Relaxed crystal structures

CoSe (P63/mmc), relaxed in r2SCAN+rVV10:
{"group": "P6_3/mmc", "cell": {"a": 3.719, "c": 5.152}, "sites": [["Co", "2a", 0, 0, 0], ["Se", "2c", "1/3", "2/3", 0.25]]}

CoSe (P63/mmc), relaxed in LDA:
{"group": "P6_3/mmc", "cell": {"a": 3.522, "c": 5.042}, "sites": [["Co", "2a", 0, 0, 0], ["Se", "2c", "1/3", "2/3", 0.25]]}

LiCoSe2 (P-3m1), relaxed in r2SCAN+rVV10:
{"group": "P-3m1", "cell": {"a": 3.566, "c": 5.936}, "sites": [["Co", "1a", 0, 0, 0], ["Li", "1b", 0, 0, 0.5], ["Se", "2d", "1/3", "2/3", 0.2084]]}

CaNbSe2 (P-1), relaxed in r2SCAN+rVV10:
{"group": "P-1", "cell": {"a": 7.528, "b": 7.7, "c": 7.994, "alpha": 118.46, "beta": 118.01, "gamma": 60.49}, "sites": [["Ca", "2i", 0.2556, 0.2784, 0.5144], ["Ca", "2i", 0.7346, 0.2594, 0.5015], ["Nb", "2i", 0.8072, 0.2005, 0.0014], ["Nb", "2i", 0.2436, 0.1865, -0.0093], ["Se", "2i", 0.0104, 0.0201, 0.2726], ["Se", "2i", 0.4992, 0.9758, 0.2351], ["Se", "2i", 0.9928, 0.495, 0.2127], ["Se", "2i", 0.4789, 0.4681, 0.1935]]}

CoNbSe2 (P21/c), relaxed in r2SCAN+rVV10:
{"group": "P2_1/c", "cell": {"a": 7.601, "b": 6.09, "c": 7.686, "beta": 118.44}, "sites": [["Nb", "4e", 0.0271, 0.9735, 0.3218], ["Co", "4e", 0.1206, 0.1501, 0.0611], ["Se", "4e", 0.3157, 0.2548, 0.4059], ["Se", "4e", 0.2188, 0.7556, 0.1464]]}

LiNbSe2 (P31m), relaxed in r2SCAN+rVV10:
{"group": "P31m", "cell": {"a": 6.275, "c": 6.585}, "sites": [["Nb", "3c", 0.2728, 0, 0], ["Li", "3c", 0.3544, 0, 0.4884], ["Se", "1a", 0, 0, 0.2864], ["Se", "2b", "1/3", "2/3", 0.225], ["Se", "3c", 0.6562, 0, 0.754]]}
